Relaxed crystal structures

K2PbBe2F8 (R-3m), relaxed in r2SCAN+rVV10:
{"group": "R-3m", "cell": {"a": 5.362, "c": 20.336}, "sites": [["K", "6c", 0, 0, 0.2023], ["Pb", "3a", 0, 0, 0], ["Be", "6c", 0, 0, 0.4036], ["F", "6c", 0, 0, 0.3279], ["F", "18h", 0.1575, 0.8425, 0.5708]]}

Tl2PbW2O8 (R-3m), relaxed in r2SCAN+rVV10:
{"group": "R-3m", "cell": {"a": 6.014, "c": 21.571}, "sites": [["Tl", "6c", 0, 0, 0.1914], ["Pb", "3a", 0, 0, 0], ["W", "6c", 0, 0, 0.3956], ["O", "6c", 0, 0, 0.3139], ["O", "18h", 0.1631, 0.8369, 0.5783]]}

Tl2PbMo2O8 (R-3m), relaxed in r2SCAN+rVV10:
{"group": "R-3m", "cell": {"a": 5.976, "c": 21.552}, "sites": [["Tl", "6c", 0, 0, 0.1923], ["Pb", "3a", 0, 0, 0], ["Mo", "6c", 0, 0, 0.3958], ["O", "6c", 0, 0, 0.3148], ["O", "18h", 0.163, 0.837, 0.578]]}

Tl2PbBe2F8 (R-3m), relaxed in r2SCAN+rVV10:
{"group": "R-3m", "cell": {"a": 5.454, "c": 21.801}, "sites": [["Tl", "6c", 0, 0, 0.2049], ["Pb", "3a", 0, 0, 0], ["Be", "6c", 0, 0, 0.3953], ["F", "6c", 0, 0, 0.3246], ["F", "18h", 0.1547, 0.8453, 0.5806]]}

K2PbCr2O8 (R-3m), relaxed in r2SCAN+rVV10:
{"group": "R-3m", "cell": {"a": 5.637, "c": 20.781}, "sites": [["K", "6c", 0, 0, 0.1986], ["Pb", "3a", 0, 0, 0], ["Cr", "6c", 0, 0, 0.4015], ["O", "6c", 0, 0, 0.3234], ["O", "18h", 0.1597, 0.8403, 0.5728]]}
